Relaxed structures: Al0.1875Ga0.8125N/Al0.3125Ga0.6875N on GaN(0001)

Each layer is strained to the substrate's lattice, and an alloy is one quasirandom cell.

A superlattice of the two layers (Al11Ga37N48), relaxed in r2SCAN:
96
Lattice="6.364 0 0 -3.182 5.5114 0 0 0 30.7092" pbc="T T T"
N -0.004 1.838 0.585
N 3.184 1.878 0.658
N -1.626 4.573 0.667
N 1.626 4.576 0.662
Ga 1.585 0.924 1.255
Ga 4.778 0.923 1.261
Ga 0 3.669 1.259
Al 3.182 3.675 1.264
N 1.588 0.922 3.206
N 4.775 0.921 3.21
N 0 3.672 3.212
N 3.181 3.675 3.16
Ga 0 1.837 3.843
Ga 3.181 1.843 3.827
Ga -1.597 4.592 3.828
Ga 1.596 4.592 3.831
N 0 1.835 5.792
N 3.182 1.837 5.779
N -1.593 4.596 5.786
N 1.592 4.596 5.788
Ga 1.593 0.921 6.427
Ga 4.77 0.922 6.426
Ga -0.001 3.675 6.416
Ga 3.182 3.672 6.415
N 1.594 0.957 8.39
N 4.77 0.958 8.39
N -0.001 3.636 8.37
N 3.182 3.632 8.362
Al 0 1.835 8.963
Al 3.182 1.838 8.974
Ga -1.594 4.591 8.98
Ga 1.594 4.591 8.977
N 0 1.836 10.85
N 3.182 1.879 10.87
N -1.627 4.572 10.932
N 1.627 4.571 10.927
Ga 1.592 0.926 11.51
Ga 4.772 0.924 11.506
Ga 0.002 3.666 11.519
Al 3.181 3.665 11.519
N 3.179 3.667 13.418
N 1.591 0.923 13.464
N 4.772 0.92 13.455
N 0.002 3.669 13.47
Ga -0.003 1.833 14.099
Ga 3.185 1.839 14.093
Ga -1.597 4.589 14.076
Ga 1.596 4.592 14.086
N -1.591 4.592 16.029
N 1.592 4.633 16.05
N -0.035 1.814 16.052
N 3.218 1.815 16.054
Ga 1.59 0.919 16.665
Al 4.776 0.918 16.661
Ga 0.001 3.67 16.66
Ga 3.182 3.672 16.657
N 1.558 0.937 18.621
N 4.809 0.938 18.563
N 0.001 3.634 18.615
N 3.184 3.673 18.603
Al -0.005 1.834 19.208
Ga 3.189 1.831 19.221
Ga -1.587 4.592 19.227
Ga 1.589 4.599 19.214
N -0.003 1.838 21.106
N 3.184 1.835 21.176
N -1.589 4.591 21.176
N 1.588 4.594 21.165
Ga 1.58 0.923 21.79
Ga 4.783 0.92 21.791
Ga 0.002 3.664 21.797
Ga 3.18 3.676 21.8
N 1.552 0.903 23.748
N 4.812 0.899 23.742
N 0.003 3.67 23.766
N 3.179 3.714 23.756
Al -0.003 1.837 24.334
Ga 3.185 1.833 24.335
Al -1.589 4.593 24.319
Al 1.588 4.597 24.331
N -0.037 1.818 26.224
N -1.588 4.596 26.205
N 1.586 4.637 26.225
N 3.216 1.814 26.283
Ga 3.18 3.683 26.849
Ga 1.582 0.918 26.864
Al 4.78 0.917 26.861
Ga 0 3.674 26.855
N 1.556 0.938 28.818
N 4.81 0.938 28.762
N 0.001 3.638 28.813
N 3.182 3.679 28.789
Al -0.006 1.836 29.402
Ga 3.189 1.837 29.41
Ga -1.592 4.593 29.424
Ga 1.592 4.6 29.416
